Relaxed structures from a DFT study of the fcc Ir(111) / about 10 Å of melt-quenched W2C / fcc Ir(111) junction

They can include metastable forms and reference structures, such as a clean host or a free molecule. Learned potentials proposed many of the starting structures, and made any amorphous part.

The stack (C20Ir120W40), relaxed in r2SCAN under constraints:
180
Lattice="9.4182 0 0 -4.7091 8.1564 0 0 0 44" pbc="T T F"
Ir 3.139 0 6.5
Ir 7.849 0 6.5
Ir 0.785 1.359 6.5
Ir 5.494 1.359 6.5
Ir -1.57 2.719 6.5
Ir 3.139 2.719 6.5
Ir 0.785 4.078 6.5
Ir 5.494 4.078 6.5
Ir -1.57 5.438 6.5
Ir 3.139 5.438 6.5
Ir -3.924 6.797 6.5
Ir 0.785 6.797 6.5
Ir 1.57 0 8.72
Ir 6.279 0 8.72
Ir -0.785 1.359 8.72
Ir 3.924 1.359 8.72
Ir 1.57 2.719 8.72
Ir 6.279 2.719 8.72
Ir -0.785 4.078 8.72
Ir 3.924 4.078 8.72
Ir -3.139 5.438 8.72
Ir 1.57 5.438 8.72
Ir -0.785 6.797 8.72
Ir 3.924 6.797 8.72
Ir 9.414 -0.001 10.908
Ir 2.352 1.358 10.919
Ir 7.077 1.355 10.913
Ir 0 2.722 10.906
Ir 4.71 2.722 10.901
Ir -2.353 4.081 10.921
Ir 2.353 4.084 10.924
Ir 0.001 5.439 10.916
Ir 4.707 5.444 10.921
Ir -2.354 6.793 10.909
Ir 2.358 6.789 10.936
Ir -0.001 8.146 10.918
Ir 0.762 1.368 13.119
Ir 5.506 1.351 13.07
Ir 3.155 2.741 13.106
Ir 0.778 4.1 13.13
Ir 5.47 4.082 13.111
Ir -1.56 5.447 13.149
Ir 5.469 6.82 13.119
Ir -1.562 8.138 13.137
Ir -1.563 2.709 13.156
Ir 3.137 5.442 13.214
Ir 0.796 6.795 13.193
Ir 3.134 8.142 13.176
Ir 3.951 1.326 15.27
Ir 1.593 2.696 15.274
Ir 6.264 2.685 15.277
Ir -3.146 5.467 15.277
Ir 1.589 0.048 15.353
Ir -0.85 4.079 15.398
Ir -0.756 1.38 15.462
Ir -0.8 6.782 15.453
Ir 1.589 8.148 15.494
Ir 3.942 4.069 15.562
Ir 1.575 5.401 15.59
Ir 3.961 6.791 15.59
C -0.348 1.746 17.43
W 2.842 1.904 17.454
C -1.316 4.076 17.475
W 6.113 4.103 17.467
C -1.215 6.721 17.515
W 5.419 1.469 17.559
W 0.682 3.645 17.553
W -3.186 6.955 17.575
W 7.87 0.087 17.752
W 3.086 5.472 17.83
W 0.816 6.858 17.761
C 4.994 5.5 18.527
C 2.373 3.589 18.8
W 0.847 1.197 19.105
W 7.858 2.602 19.087
W -1.199 8.089 19.167
C 5.735 2.668 19.27
W -1.051 5.291 19.257
C 8.156 0.615 19.784
C 2.735 4.474 19.926
W 3.753 2.491 20.021
W 4.657 6.989 19.989
C -2.567 6.544 20.065
W 5.917 4.482 20.161
W 6.007 0.758 20.292
W 0.911 3.509 20.542
W 1.698 6.199 20.53
C 4.058 0.604 21.104
C -0.164 5.343 21.171
C -2.874 6.913 21.404
W 1.986 0.802 21.471
W -0.765 1.423 21.635
C 3.39 6.697 21.694
W 3.781 4.59 21.87
W -1.548 3.97 21.988
C 5.84 4.585 22.2
W -1.017 6.971 22.702
W 5.081 7.106 22.928
W 4.506 1.371 22.976
W 0.787 5.089 23.046
W 2.111 7.764 23.003
C 0.666 1.003 23.243
C 6.566 1.748 23.208
W 1.859 2.736 23.18
C 3.805 3.305 23.555
W 5.837 3.678 24.072
C -2.359 6.74 24.128
W -0.961 2.283 24.167
W 3.199 5.192 24.589
W -1.301 5.043 25.036
W -1.154 8.008 25.323
W 1.088 0.98 25.422
W 1.016 6.541 25.386
W 6.124 1.33 25.518
W 5.68 6.286 25.546
W 3.445 7.804 25.52
W 3.617 2.618 25.574
W 1.092 3.677 25.611
C 7.221 3.18 25.65
C 4.759 4.44 25.751
Ir 2.692 0.961 27.608
Ir -2.026 3.614 27.619
Ir 0.281 5.05 27.594
Ir 2.671 6.339 27.585
Ir -2.013 6.375 27.566
Ir 0.329 7.778 27.592
Ir 0.322 2.266 27.716
Ir 5.015 4.938 27.73
Ir -4.376 7.747 27.651
Ir 7.398 0.933 27.776
Ir 5.046 2.285 27.797
Ir 2.667 3.666 27.802
Ir 1.119 0.927 29.946
Ir -1.243 2.302 29.934
Ir 5.836 3.651 29.942
Ir -1.251 5.013 29.893
Ir 3.459 5.026 29.938
Ir -3.596 6.375 29.922
Ir 1.104 6.37 29.913
Ir -1.254 7.717 29.906
Ir 5.814 0.911 29.971
Ir 3.444 2.279 29.976
Ir 1.091 3.649 29.966
Ir 3.464 7.709 29.95
Ir -0.456 6.378 32.149
Ir -0.462 0.934 32.153
Ir 4.249 0.934 32.161
Ir 1.897 2.3 32.169
Ir 6.607 2.298 32.169
Ir -0.461 3.664 32.162
Ir 4.257 3.657 32.161
Ir -2.81 5.016 32.163
Ir 1.891 5.017 32.159
Ir 4.255 6.373 32.161
Ir -2.811 7.731 32.153
Ir 1.894 7.73 32.164
Ir 2.683 0.935 34.356
Ir 7.392 0.935 34.356
Ir 0.328 2.295 34.356
Ir 5.037 2.295 34.356
Ir -2.026 3.654 34.356
Ir 2.683 3.654 34.356
Ir 0.328 5.014 34.356
Ir 5.037 5.014 34.356
Ir -2.026 6.373 34.356
Ir 2.683 6.373 34.356
Ir -4.381 7.733 34.356
Ir 0.328 7.733 34.356
Ir 1.113 0.935 36.576
Ir 5.822 0.935 36.576
Ir -1.242 2.295 36.576
Ir 3.467 2.295 36.576
Ir 1.113 3.654 36.576
Ir 5.822 3.654 36.576
Ir -1.242 5.014 36.576
Ir 3.467 5.014 36.576
Ir -3.596 6.373 36.576
Ir 1.113 6.373 36.576
Ir -1.242 7.733 36.576
Ir 3.467 7.733 36.576

The stack (C20Ir120W40), relaxed in r2SCAN under constraints:
180
Lattice="9.4182 0 0 -4.7091 8.1564 0 0 0 44" pbc="T T F"
Ir 3.139 0 6.5
Ir 7.849 0 6.5
Ir 0.785 1.359 6.5
Ir 5.494 1.359 6.5
Ir -1.57 2.719 6.5
Ir 3.139 2.719 6.5
Ir 0.785 4.078 6.5
Ir 5.494 4.078 6.5
Ir -1.57 5.438 6.5
Ir 3.139 5.438 6.5
Ir -3.924 6.797 6.5
Ir 0.785 6.797 6.5
Ir 1.57 0 8.72
Ir 6.279 0 8.72
Ir -0.785 1.359 8.72
Ir 3.924 1.359 8.72
Ir 1.57 2.719 8.72
Ir 6.279 2.719 8.72
Ir -0.785 4.078 8.72
Ir 3.924 4.078 8.72
Ir -3.139 5.438 8.72
Ir 1.57 5.438 8.72
Ir -0.785 6.797 8.72
Ir 3.924 6.797 8.72
Ir 4.709 0.005 10.91
Ir 2.361 1.363 10.922
Ir 7.06 1.368 10.923
Ir 0.01 2.718 10.929
Ir 4.708 2.721 10.917
Ir 2.357 4.079 10.914
Ir 7.054 4.076 10.924
Ir 0.002 5.433 10.912
Ir 4.702 5.433 10.91
Ir -2.351 6.795 10.916
Ir 2.358 6.799 10.915
Ir 4.712 8.15 10.911
Ir 7.86 0.013 13.117
Ir 0.784 1.339 13.123
Ir 5.485 1.36 13.122
Ir -1.551 2.727 13.149
Ir 0.787 4.08 13.137
Ir -1.557 5.429 13.119
Ir 0.785 6.793 13.124
Ir 5.493 6.793 13.132
Ir -1.561 8.154 13.138
Ir 3.137 2.732 13.15
Ir 5.492 4.071 13.157
Ir 3.147 5.44 13.153
Ir 1.587 5.419 15.334
Ir 6.269 5.451 15.335
Ir -3.125 8.149 15.344
Ir 1.562 8.135 15.31
Ir 3.905 1.37 15.414
Ir 1.595 2.699 15.378
Ir 6.284 2.726 15.38
Ir 3.916 6.771 15.434
Ir -0.728 1.384 15.468
Ir -0.767 4.107 15.474
Ir 3.943 4.08 15.51
Ir -0.79 6.807 15.45
C 6.283 1.38 16.976
W 1.033 1.113 17.56
W 1.416 4.006 17.56
W -1.766 5.781 17.615
W 4.889 5.763 17.637
W 0.035 8.126 17.603
W 3.019 8.118 17.56
W 7.751 2.857 17.688
W 4.952 2.823 17.791
C 3.456 4.301 18.313
C 1.398 6.946 18.366
C -3.206 7.196 18.379
C -0.384 4.402 18.458
C 6.248 4.256 18.62
C 4.343 1.257 19.223
C 7.94 1.434 19.37
W 2.705 5.906 19.421
W 2.79 2.698 19.523
C 1.336 1.271 19.72
W -1.844 7.894 19.698
W 0.099 5.823 19.756
W 4.695 7.817 19.768
W 6.239 0.415 19.94
W 0.013 2.879 19.953
W 4.716 4.568 20.357
W 6.799 3.112 20.461
C -1.456 6.332 21.033
W 4.574 1.849 21.454
W 1.923 4.214 21.537
W -3.388 6.27 21.76
W 1.661 1.333 21.873
W 2.851 7.195 21.863
C 0.851 8.143 21.902
C 4.698 8.125 21.902
W -0.913 4.668 22.098
W -1.011 1.821 22.624
W -0.91 7.47 22.874
W 6.053 3.695 23.241
W 3.378 5.147 23.408
C 0.036 5.664 23.605
W 3.441 2.252 23.739
W 6.153 0.703 23.781
C -3.11 5.803 23.841
W 0.819 3.59 23.891
W -4.249 7.652 23.884
C 2.35 0.497 23.979
C 2.734 7.087 24.006
C -0.122 1.636 24.456
C 4.432 3.887 24.715
W -1.489 5.481 25.14
W 1.174 6.244 25.292
W 3.795 0.007 25.632
W -1.523 2.786 25.57
W 8.107 0.083 25.701
W 1.491 1.448 25.744
W 5.183 5.564 25.732
C 0.236 4.276 25.831
C 5.944 0.183 25.867
W 5.253 2.397 25.878
W 2.648 3.952 25.91
Ir -0.365 4.013 27.731
Ir -0.348 1.303 27.847
Ir -2.724 5.405 27.844
Ir -0.411 6.701 27.805
Ir -2.683 8.101 27.832
Ir 4.358 4.004 27.906
Ir 1.954 5.419 27.95
Ir 4.317 6.77 27.867
Ir 1.935 8.09 27.887
Ir 4.301 1.281 28.038
Ir 1.946 2.622 28.026
Ir 6.752 2.649 27.974
Ir -1.95 6.709 30.138
Ir -4.3 8.085 30.134
Ir 2.752 1.283 30.202
Ir 7.459 1.277 30.153
Ir 0.385 2.676 30.174
Ir 5.117 2.666 30.208
Ir -1.954 4.028 30.163
Ir 2.766 4.031 30.201
Ir 0.408 5.36 30.162
Ir 5.114 5.372 30.158
Ir 2.754 6.73 30.16
Ir 0.389 8.08 30.178
Ir 1.176 1.291 32.382
Ir 5.896 1.284 32.39
Ir -1.17 2.646 32.382
Ir 3.533 2.646 32.391
Ir 1.184 4.013 32.395
Ir 5.899 4.016 32.395
Ir -1.168 5.37 32.383
Ir 3.547 5.384 32.39
Ir -3.519 6.736 32.378
Ir 1.183 6.731 32.388
Ir -1.173 8.08 32.393
Ir 3.546 8.092 32.38
Ir -0.382 1.294 34.584
Ir 4.327 1.294 34.584
Ir 1.972 2.653 34.584
Ir 6.681 2.653 34.584
Ir -0.382 4.012 34.584
Ir 4.327 4.012 34.584
Ir -2.737 5.372 34.584
Ir 1.972 5.372 34.584
Ir -0.382 6.731 34.584
Ir 4.327 6.731 34.584
Ir -2.737 8.091 34.584
Ir 1.972 8.091 34.584
Ir 2.757 1.294 36.803
Ir 7.466 1.294 36.803
Ir 0.403 2.653 36.803
Ir 5.112 2.653 36.803
Ir -1.952 4.012 36.803
Ir 2.757 4.012 36.803
Ir 0.403 5.372 36.803
Ir 5.112 5.372 36.803
Ir -1.952 6.731 36.803
Ir 2.757 6.731 36.803
Ir -4.307 8.091 36.803
Ir 0.403 8.091 36.803

The stack (C20Ir120W40), relaxed in r2SCAN under constraints:
180
Lattice="9.4182 0 0 -4.7091 8.1564 0 0 0 44" pbc="T T F"
Ir 3.139 0 6.5
Ir 7.849 0 6.5
Ir 0.785 1.359 6.5
Ir 5.494 1.359 6.5
Ir -1.57 2.719 6.5
Ir 3.139 2.719 6.5
Ir 0.785 4.078 6.5
Ir 5.494 4.078 6.5
Ir -1.57 5.438 6.5
Ir 3.139 5.438 6.5
Ir -3.924 6.797 6.5
Ir 0.785 6.797 6.5
Ir 1.57 0 8.72
Ir 6.279 0 8.72
Ir -0.785 1.359 8.72
Ir 3.924 1.359 8.72
Ir 1.57 2.719 8.72
Ir 6.279 2.719 8.72
Ir -0.785 4.078 8.72
Ir 3.924 4.078 8.72
Ir -3.139 5.438 8.72
Ir 1.57 5.438 8.72
Ir -0.785 6.797 8.72
Ir 3.924 6.797 8.72
Ir 0.005 0.003 10.915
Ir 4.706 0.003 10.917
Ir 2.357 1.351 10.919
Ir 7.068 1.365 10.918
Ir 0.001 2.722 10.911
Ir 4.714 2.718 10.918
Ir 2.356 4.077 10.91
Ir 7.059 4.08 10.917
Ir -0.006 5.441 10.913
Ir 4.706 5.439 10.919
Ir -2.351 6.794 10.914
Ir 2.348 6.809 10.925
Ir 7.862 -0.001 13.149
Ir 5.509 1.345 13.124
Ir 0.776 1.374 13.132
Ir 3.146 2.718 13.111
Ir 0.786 4.08 13.112
Ir 5.49 4.089 13.143
Ir 3.133 5.446 13.118
Ir 0.792 6.786 13.146
Ir 5.487 6.784 13.131
Ir -1.559 8.132 13.14
Ir -1.539 2.714 13.155
Ir -1.571 5.419 13.163
Ir 1.593 0.011 15.265
Ir 6.25 2.708 15.3
Ir 3.947 1.301 15.438
Ir 1.596 2.702 15.351
Ir 3.928 4.06 15.354
Ir 1.554 5.429 15.381
Ir -0.745 6.783 15.422
Ir 1.554 8.138 15.398
Ir -0.77 4.087 15.466
Ir -3.109 5.41 15.476
Ir 3.921 6.806 15.471
Ir -0.778 1.388 15.559
C 0.199 0.936 17.347
C 2.798 3.409 17.368
C 6.345 4.855 17.432
W 4.785 2.797 17.522
W 2.263 1.362 17.609
W 3.12 5.442 17.564
W -3.8 6.962 17.562
W 0.122 8.075 17.628
W 7.689 0.156 17.691
W 7.493 2.974 17.655
W 0.819 3.974 17.652
C -1.894 7.573 18.049
W -1.249 5.683 18.378
C 6.134 1.404 18.53
C 1.909 6.876 18.849
C 1.037 5.707 18.866
C -0.637 3.563 19.142
W 0.04 1.556 19.399
W 5.646 4.679 19.388
C 2.181 1.61 19.702
W 2.991 3.772 19.738
W 4.09 6.797 19.819
W 4.362 1.565 19.904
W -2.598 7.653 20.124
W 6.91 0.521 20.481
W -0.02 6.886 20.521
W 0.559 4.318 20.611
W 7.457 3.246 20.76
C 4.222 4.925 20.952
C 5.439 2.344 21.438
W 1.923 1.837 21.719
C -1.688 6.921 21.871
W 2.858 6.163 22.019
C 7.739 1.576 22.145
W 5.85 5.756 22.095
W -0.07 0.154 22.181
C 1.17 7.422 22.183
C 0.862 5.876 22.323
W 4.329 0.703 22.54
W 3.768 3.586 22.582
W -0.991 5.22 22.887
W -0.223 2.691 23.183
W 6.337 3.019 23.225
C 1.774 3.259 23.154
W 6.897 0.354 23.68
C 5.184 4.697 23.749
W -2.504 7.802 23.77
W 1.675 4.905 24.363
W 4.036 6.354 24.406
W 4.455 1.168 25.234
W 2.089 2.414 25.183
W -2.739 5.304 25.182
W 0.032 0.758 25.296
W -0.251 6.736 25.287
C 1.926 6.849 25.378
W 4.366 3.845 25.453
W -0.461 3.872 25.475
C -3.613 7.143 25.464
W 6.901 2.214 25.606
C 2.895 7.919 25.603
Ir 1.32 3.939 27.394
Ir 3.594 2.513 27.512
Ir 5.998 3.928 27.513
Ir -1.11 5.349 27.474
Ir 3.636 5.296 27.53
Ir 1.317 6.626 27.49
Ir -3.451 6.698 27.476
Ir -1.064 8.014 27.494
Ir 1.301 1.216 27.56
Ir -1.003 2.528 27.643
Ir 3.578 8.008 27.573
Ir 5.921 1.188 27.687
Ir -0.281 1.205 29.835
Ir 4.392 1.213 29.836
Ir 2.05 2.589 29.801
Ir 6.77 2.587 29.818
Ir 4.41 3.943 29.782
Ir -0.295 3.958 29.796
Ir -2.656 5.304 29.78
Ir 2.052 5.283 29.76
Ir -0.289 6.649 29.784
Ir 4.415 6.658 29.771
Ir -2.644 8.009 29.755
Ir 2.045 8.007 29.821
Ir 2.832 1.212 32.018
Ir 7.553 1.208 32.02
Ir 0.488 2.575 32.019
Ir 5.189 2.583 32.007
Ir -1.864 3.938 32.012
Ir 2.844 3.937 32.014
Ir 0.489 5.298 32.012
Ir 5.194 5.296 32.014
Ir 2.848 6.644 32.02
Ir -1.863 6.651 32.01
Ir -4.217 8.001 32.027
Ir 0.488 8.008 32.031
Ir 1.276 1.215 34.213
Ir 5.985 1.215 34.213
Ir -1.079 2.574 34.213
Ir 3.63 2.574 34.213
Ir 1.276 3.933 34.213
Ir 5.985 3.933 34.213
Ir -1.079 5.293 34.213
Ir 3.63 5.293 34.213
Ir -3.434 6.652 34.213
Ir 1.276 6.652 34.213
Ir -1.079 8.012 34.213
Ir 3.63 8.012 34.213
Ir -0.294 1.215 36.432
Ir 4.415 1.215 36.432
Ir 2.06 2.574 36.432
Ir 6.77 2.574 36.432
Ir -0.294 3.933 36.432
Ir 4.415 3.933 36.432
Ir -2.649 5.293 36.432
Ir 2.06 5.293 36.432
Ir -0.294 6.652 36.432
Ir 4.415 6.652 36.432
Ir -2.649 8.012 36.432
Ir 2.06 8.012 36.432

One of the parted halves (C20Ir72W40), relaxed in r2SCAN with the first 24 atoms held:
132
Lattice="9.4182 0 0 -4.7091 8.1564 0 0 0 44" pbc="T T F"
Ir 3.139 0 6.5
Ir 7.849 0 6.5
Ir 0.785 1.359 6.5
Ir 5.494 1.359 6.5
Ir -1.57 2.719 6.5
Ir 3.139 2.719 6.5
Ir 0.785 4.078 6.5
Ir 5.494 4.078 6.5
Ir -1.57 5.438 6.5
Ir 3.139 5.438 6.5
Ir -3.924 6.797 6.5
Ir 0.785 6.797 6.5
Ir 1.57 0 8.72
Ir 6.279 0 8.72
Ir -0.785 1.359 8.72
Ir 3.924 1.359 8.72
Ir 1.57 2.719 8.72
Ir 6.279 2.719 8.72
Ir -0.785 4.078 8.72
Ir 3.924 4.078 8.72
Ir -3.139 5.438 8.72
Ir 1.57 5.438 8.72
Ir -0.785 6.797 8.72
Ir 3.924 6.797 8.72
Ir 2.352 1.358 10.919
Ir 7.076 1.355 10.912
Ir -0.001 2.721 10.906
Ir 4.71 2.721 10.902
Ir -2.353 4.081 10.921
Ir 2.352 4.083 10.924
Ir 0.001 5.439 10.916
Ir 4.707 5.444 10.921
Ir -2.354 6.793 10.909
Ir 2.358 6.789 10.935
Ir -0.002 8.146 10.918
Ir 4.705 8.156 10.909
Ir 0.762 1.368 13.119
Ir 5.506 1.351 13.07
Ir 3.154 2.74 13.105
Ir 0.777 4.099 13.129
Ir 5.47 4.081 13.112
Ir -1.561 5.446 13.149
Ir 5.468 6.819 13.118
Ir -1.562 8.138 13.136
Ir -1.564 2.708 13.155
Ir 3.136 5.442 13.213
Ir 0.795 6.794 13.193
Ir 3.133 8.142 13.176
Ir 3.951 1.325 15.27
Ir 1.593 2.695 15.273
Ir 6.262 2.685 15.278
Ir -3.147 5.465 15.277
Ir 1.588 0.046 15.351
Ir -0.851 4.077 15.398
Ir -0.757 1.379 15.462
Ir -0.802 6.783 15.452
Ir 1.587 8.148 15.493
Ir 3.941 4.069 15.558
Ir 1.573 5.4 15.585
Ir 3.96 6.791 15.585
C -0.346 1.746 17.428
W 2.846 1.906 17.453
C -1.317 4.076 17.474
W 6.111 4.103 17.471
C -1.217 6.723 17.515
W 5.42 1.47 17.56
W 0.682 3.647 17.552
W -3.191 6.954 17.576
W 7.868 0.087 17.751
W 3.085 5.473 17.823
W 0.817 6.856 17.756
C 4.988 5.502 18.523
C 2.379 3.592 18.796
W 0.853 1.19 19.095
W 7.862 2.597 19.087
W -1.198 8.087 19.167
C 5.742 2.67 19.277
W -1.056 5.293 19.253
C 8.159 0.603 19.78
C 2.747 4.474 19.92
W 3.758 2.487 20.013
W 4.647 6.981 19.991
C -2.575 6.561 20.063
W 5.932 4.494 20.16
W 6.009 0.75 20.295
W 0.923 3.515 20.537
W 1.708 6.208 20.521
C 4.058 0.607 21.111
C -0.149 5.348 21.159
C -2.903 6.89 21.417
W 1.984 0.799 21.468
W -0.726 1.43 21.604
C 3.377 6.675 21.712
W 3.779 4.558 21.875
W -1.53 3.982 21.983
C 5.842 4.425 22.179
W -1.039 6.967 22.685
W 5.044 7.158 22.919
W 4.443 1.375 23.003
W 0.801 5.106 23.034
W 2.1 7.816 23.003
W 1.845 2.737 23.195
C 0.662 1.019 23.258
C 6.434 1.718 23.394
C 3.783 3.299 23.61
W -1.035 2.223 24.15
W 5.823 3.67 24.096
C -2.389 6.763 24.107
W 3.188 5.199 24.567
W -1.3 5.059 24.913
W 1.01 6.546 25.392
W -1.174 8.003 25.351
W 1.054 0.99 25.452
W 5.667 6.283 25.522
W 3.413 7.807 25.546
W 6.066 1.322 25.622
W 1.064 3.667 25.616
W 3.589 2.66 25.669
C 7.238 3.184 25.663
C 4.709 4.446 25.788
Ir -2.053 6.362 27.447
Ir 7.342 3.564 27.529
Ir 0.222 5.044 27.507
Ir 2.623 6.321 27.512
Ir 0.298 7.761 27.55
Ir 2.659 0.943 27.57
Ir -4.392 7.726 27.597
Ir 0.297 2.258 27.655
Ir 4.981 4.922 27.675
Ir 7.396 0.859 27.781
Ir 4.99 2.265 27.84
Ir 2.572 3.648 27.829

One of the parted halves (C20Ir72W40), relaxed in r2SCAN with the first 24 atoms held:
132
Lattice="9.4182 0 0 -4.7091 8.1564 0 0 0 44" pbc="T T F"
Ir 3.139 0 6.5
Ir 7.849 0 6.5
Ir 0.785 1.359 6.5
Ir 5.494 1.359 6.5
Ir -1.57 2.719 6.5
Ir 3.139 2.719 6.5
Ir 0.785 4.078 6.5
Ir 5.494 4.078 6.5
Ir -1.57 5.438 6.5
Ir 3.139 5.438 6.5
Ir -3.924 6.797 6.5
Ir 0.785 6.797 6.5
Ir 1.57 0 8.72
Ir 6.279 0 8.72
Ir -0.785 1.359 8.72
Ir 3.924 1.359 8.72
Ir 1.57 2.719 8.72
Ir 6.279 2.719 8.72
Ir -0.785 4.078 8.72
Ir 3.924 4.078 8.72
Ir -3.139 5.438 8.72
Ir 1.57 5.438 8.72
Ir -0.785 6.797 8.72
Ir 3.924 6.797 8.72
Ir 4.709 0.004 10.91
Ir 2.361 1.363 10.922
Ir 7.061 1.368 10.923
Ir 0.01 2.718 10.929
Ir 4.708 2.72 10.918
Ir 2.357 4.079 10.914
Ir 7.054 4.076 10.924
Ir 0.003 5.433 10.913
Ir 4.702 5.433 10.91
Ir -2.352 6.796 10.916
Ir 2.358 6.799 10.915
Ir 4.711 8.149 10.911
Ir 7.859 0.013 13.118
Ir 0.784 1.338 13.123
Ir 5.487 1.359 13.123
Ir -1.551 2.728 13.148
Ir 0.788 4.078 13.139
Ir -1.556 5.43 13.119
Ir 0.785 6.794 13.125
Ir 5.494 6.796 13.133
Ir -1.56 8.153 13.137
Ir 3.135 2.732 13.151
Ir 5.491 4.07 13.156
Ir 3.146 5.44 13.15
Ir 1.589 5.42 15.333
Ir 6.269 5.452 15.332
Ir 1.566 8.133 15.319
Ir -3.123 8.151 15.345
Ir 3.909 1.369 15.411
Ir 1.594 2.692 15.387
Ir 6.281 2.726 15.377
Ir 3.912 6.772 15.435
Ir -0.731 1.379 15.472
Ir -0.767 4.107 15.46
Ir 3.945 4.079 15.499
Ir -0.789 6.81 15.453
C 6.276 1.381 16.976
W 1.002 1.076 17.572
W 1.423 4.003 17.551
W -1.772 5.789 17.608
W 4.878 5.769 17.629
W 0.039 8.125 17.614
W 3.012 8.125 17.585
W 7.751 2.859 17.675
W 4.93 2.821 17.78
C 3.434 4.319 18.31
C -0.379 4.415 18.431
C 1.416 6.952 18.387
C -3.207 7.19 18.393
C 6.25 4.252 18.562
C 4.336 1.271 19.223
C 7.917 1.427 19.352
W 2.769 2.718 19.532
W 2.708 5.915 19.481
C 1.317 1.263 19.712
W 0.111 5.819 19.748
W -1.835 7.909 19.704
W 4.703 7.774 19.807
W 0.004 2.879 19.922
W 6.217 0.41 19.982
W 4.735 4.533 20.273
W 6.787 3.079 20.426
C -1.438 6.357 21.009
W 4.517 1.855 21.488
W 1.915 4.201 21.615
W -3.367 6.172 21.729
W 1.561 1.329 21.847
W 2.758 7.189 21.931
C 0.797 8.147 21.936
C 4.615 8.096 21.942
W -0.976 4.636 22.01
W 8.291 1.78 22.646
W -1 7.498 22.833
W 5.911 3.607 23.23
C -0.11 5.638 23.547
W 3.211 5.239 23.67
C 5.503 5.607 23.669
W 3.329 2.266 23.767
C 2.252 0.573 23.94
W 6.036 0.689 23.886
W 0.668 3.584 23.944
W -4.132 7.635 23.876
C 2.346 7.043 24.061
C -0.227 1.665 24.483
W -1.9 5.455 24.746
C 4.216 3.775 24.86
W 0.793 6.256 25.333
W 7.676 2.737 25.536
W 8.159 0.004 25.601
W -1.209 8.122 25.734
W 1.349 1.496 25.826
C -0.273 4.38 25.756
W 5.007 5.46 25.796
C 5.668 0.235 25.908
W 5.014 2.312 26.024
W 2.403 3.953 26.011
Ir -0.454 4.042 27.64
Ir -2.778 5.384 27.644
Ir 1.807 8.124 27.706
Ir -0.497 1.328 27.756
Ir -0.51 6.727 27.788
Ir 4.188 6.799 27.754
Ir -2.833 8.061 27.836
Ir 6.643 2.692 27.923
Ir 4.241 4.026 27.937
Ir 1.841 5.469 27.893
Ir 4.123 1.261 28.118
Ir 1.841 2.619 28.095

One of the parted halves (C20Ir72W40), relaxed in r2SCAN with the first 24 atoms held:
132
Lattice="9.4182 0 0 -4.7091 8.1564 0 0 0 44" pbc="T T F"
Ir 3.139 0 6.5
Ir 7.849 0 6.5
Ir 0.785 1.359 6.5
Ir 5.494 1.359 6.5
Ir -1.57 2.719 6.5
Ir 3.139 2.719 6.5
Ir 0.785 4.078 6.5
Ir 5.494 4.078 6.5
Ir -1.57 5.438 6.5
Ir 3.139 5.438 6.5
Ir -3.924 6.797 6.5
Ir 0.785 6.797 6.5
Ir 1.57 0 8.72
Ir 6.279 0 8.72
Ir -0.785 1.359 8.72
Ir 3.924 1.359 8.72
Ir 1.57 2.719 8.72
Ir 6.279 2.719 8.72
Ir -0.785 4.078 8.72
Ir 3.924 4.078 8.72
Ir -3.139 5.438 8.72
Ir 1.57 5.438 8.72
Ir -0.785 6.797 8.72
Ir 3.924 6.797 8.72
Ir 0.004 0.003 10.917
Ir 4.704 0.002 10.919
Ir 2.356 1.35 10.92
Ir 7.065 1.365 10.919
Ir -0.001 2.722 10.91
Ir 4.712 2.717 10.919
Ir 2.355 4.076 10.91
Ir 7.059 4.081 10.917
Ir -0.006 5.441 10.913
Ir 4.706 5.441 10.916
Ir -2.351 6.795 10.915
Ir 2.346 6.81 10.925
Ir 5.505 1.342 13.127
Ir 0.77 1.367 13.125
Ir 3.141 2.72 13.117
Ir 0.784 4.08 13.114
Ir 5.501 4.089 13.126
Ir 3.128 5.447 13.116
Ir 5.487 6.782 13.135
Ir -1.558 8.133 13.144
Ir -1.542 2.711 13.158
Ir -1.57 5.418 13.167
Ir 0.791 6.783 13.156
Ir 3.149 8.155 13.153
Ir 1.591 0.017 15.27
Ir 1.579 2.692 15.328
Ir 6.241 2.709 15.302
Ir 3.95 4.066 15.301
Ir 1.56 5.405 15.404
Ir -0.745 6.783 15.424
Ir 1.545 8.138 15.407
Ir 3.93 1.321 15.465
Ir -0.77 4.083 15.476
Ir -3.108 5.412 15.478
Ir 3.913 6.802 15.469
Ir -0.783 1.385 15.568
C 0.179 0.939 17.368
C 6.33 4.859 17.432
W 4.741 2.829 17.526
W 3.152 5.407 17.534
W 2.247 1.37 17.627
W -3.812 6.966 17.561
W 0.103 8.092 17.642
W 7.671 0.151 17.695
W 7.469 2.972 17.659
C 2.775 3.41 17.708
W 0.805 3.961 17.667
C -1.91 7.573 18.05
W -1.26 5.685 18.371
C 6.11 1.407 18.539
C 1.913 6.847 18.822
C 0.987 5.728 18.851
C -0.684 3.566 19.155
W 0.014 1.564 19.422
W 5.628 4.688 19.391
C 2.166 1.571 19.741
W 2.946 3.74 19.822
W 4.053 6.771 19.82
W 4.377 1.577 19.966
W -2.625 7.635 20.126
W 6.908 0.493 20.489
W -0.053 6.88 20.546
W 0.512 4.324 20.619
W 7.424 3.227 20.801
C 4.21 4.897 20.977
C 5.415 2.366 21.528
W 1.908 1.816 21.749
C -1.72 6.895 21.876
W 2.823 6.134 22.02
W 5.815 5.733 22.096
W 9.33 0.124 22.173
C 7.724 1.56 22.167
C 1.143 7.402 22.198
C 0.823 5.851 22.335
W 4.326 0.71 22.603
W 3.779 3.548 22.644
W -1.03 5.197 22.899
W -0.232 2.657 23.229
C 1.753 3.259 23.155
W 6.358 2.986 23.323
W 6.86 0.34 23.68
C 5.193 4.681 23.768
W -2.476 7.774 23.778
W 1.617 4.93 24.328
W 4.023 6.338 24.415
W 0.067 0.715 25.216
W 2.059 2.469 25.207
W 4.445 1.225 25.318
W -2.754 5.273 25.252
W -0.315 6.771 25.264
C 1.918 6.824 25.366
C -3.626 7.127 25.449
W -0.505 3.861 25.532
W 4.333 3.89 25.491
C 2.866 7.928 25.568
W 6.972 2.086 25.786
Ir 1.257 6.697 27.332
Ir 8.186 0.027 27.447
Ir 1.193 1.318 27.429
Ir 1.275 4.029 27.355
Ir -1.192 5.427 27.418
Ir 3.599 5.392 27.394
Ir -3.518 6.769 27.38
Ir -1.151 8.079 27.399
Ir 3.527 2.609 27.494
Ir 5.939 3.985 27.524
Ir 5.775 1.247 27.784
Ir -1.046 2.738 27.814
